Relaxed crystal structures

NaRaAu (Cmcm), relaxed in r2SCAN:
{"group": "Cmcm", "cell": {"a": 4.534, "b": 20.45, "c": 4.906}, "sites": [["Ra", "4c", 0, 0.4122, 0.25], ["Na", "4c", 0, 0.2043, 0.25], ["Au", "4c", 0, 0.0445, 0.25]]}

Au2Hg (Cmcm), relaxed in r2SCAN:
{"group": "Cmcm", "cell": {"a": 9.17, "b": 5.072, "c": 4.844}, "sites": [["Hg", "4c", 0, 0.317, 0.25], ["Au", "8g", 0.3292, 0.3285, 0.25]]}

RaAgAu (P-6m2), relaxed in r2SCAN:
{"group": "P-6m2", "cell": {"a": 4.863, "c": 4.5}, "sites": [["Ra", "1a", 0, 0, 0], ["Ag", "1d", "1/3", "2/3", 0.5], ["Au", "1f", "2/3", "1/3", 0.5]]}

RaAgAu (P63/mmc), relaxed in r2SCAN:
{"group": "P6_3/mmc", "cell": {"a": 4.88, "c": 8.913}, "sites": [["Ra", "2a", 0, 0, 0], ["Ag", "2c", "1/3", "2/3", 0.25], ["Au", "2d", "1/3", "2/3", 0.75]]}

RaAu2 (I41/amd), relaxed in r2SCAN:
{"group": "I4_1/amd", "origin": 1, "cell": {"a": 4.629, "c": 17.112}, "sites": [["Ra", "4a", 0, 0, 0], ["Au", "8e", 0, 0, 0.4196]]}

BaAgAu (P-6m2), relaxed in r2SCAN:
{"group": "P-6m2", "cell": {"a": 4.834, "c": 4.288}, "sites": [["Ba", "1a", 0, 0, 0], ["Ag", "1d", "1/3", "2/3", 0.5], ["Au", "1f", "2/3", "1/3", 0.5]]}

RaAgAu (I41md), relaxed in r2SCAN:
{"group": "I4_1md", "cell": {"a": 4.685, "c": 16.969}, "sites": [["Ra", "4a", 0, 0, 0], ["Ag", "4a", 0, 0, 0.4175], ["Au", "4a", 0, 0, 0.5801]]}

RaAgAu (Pmmm), relaxed in r2SCAN:
{"group": "Pmmm", "cell": {"a": 8.437, "b": 4.894, "c": 4.458}, "sites": [["Ra", "1a", 0, 0, 0], ["Ra", "1f", 0.5, 0.5, 0], ["Au", "2l", 0.1699, 0.5, 0.5], ["Ag", "2j", 0.3348, 0, 0.5]]}
